Relaxed crystal structures

Ni3Sn2S2 (R-3m), relaxed in r2SCANh:
{"group": "R-3m", "cell": {"a": 5.484, "c": 13.008}, "sites": [["Ni", "9d", 0.5, 0, 0.5], ["Sn", "3a", 0, 0, 0], ["Sn", "3b", 0, 0, 0.5], ["S", "6c", 0, 0, 0.2794]]}

Ni6SiS2 (I4mm), relaxed in r2SCAN:
{"group": "I4mm", "cell": {"a": 3.484, "c": 17.706}, "sites": [["Ni", "2a", 0, 0, 0], ["Ni", "2a", 0, 0, 0.292], ["Ni", "4b", 0, 0.5, 0.0973], ["Ni", "4b", 0, 0.5, 0.4022], ["Si", "2a", 0, 0, 0.4981], ["S", "2a", 0, 0, 0.1723], ["S", "2a", 0, 0, 0.8188]]}

Ni6SiS2 (I-4m2), relaxed in r2SCAN:
{"group": "I-4m2", "cell": {"a": 3.536, "c": 17.38}, "sites": [["Ni", "2a", 0, 0, 0], ["Si", "2b", 0, 0, 0.5], ["Ni", "2c", 0, 0.5, 0.25], ["Ni", "4f", 0, 0.5, 0.0961], ["Ni", "4f", 0, 0.5, 0.9018], ["S", "4e", 0, 0, 0.1761]]}

Ni5SiS2 (I4/mmm), relaxed in r2SCAN:
{"group": "I4/mmm", "cell": {"a": 3.516, "c": 17.483}, "sites": [["Ni", "2a", 0, 0, 0], ["Si", "2b", 0, 0, 0.5], ["Ni", "8g", 0, 0.5, 0.0975], ["S", "4e", 0, 0, 0.1728]]}

Ni2GaS3 (I-4m2), relaxed in r2SCAN:
{"group": "I-4m2", "cell": {"a": 3.647, "c": 15.589}, "sites": [["Ga", "2a", 0, 0, 0], ["Ni", "4e", 0, 0, 0.326], ["S", "4f", 0, 0.5, 0.09], ["S", "2d", 0, 0.5, 0.75]]}
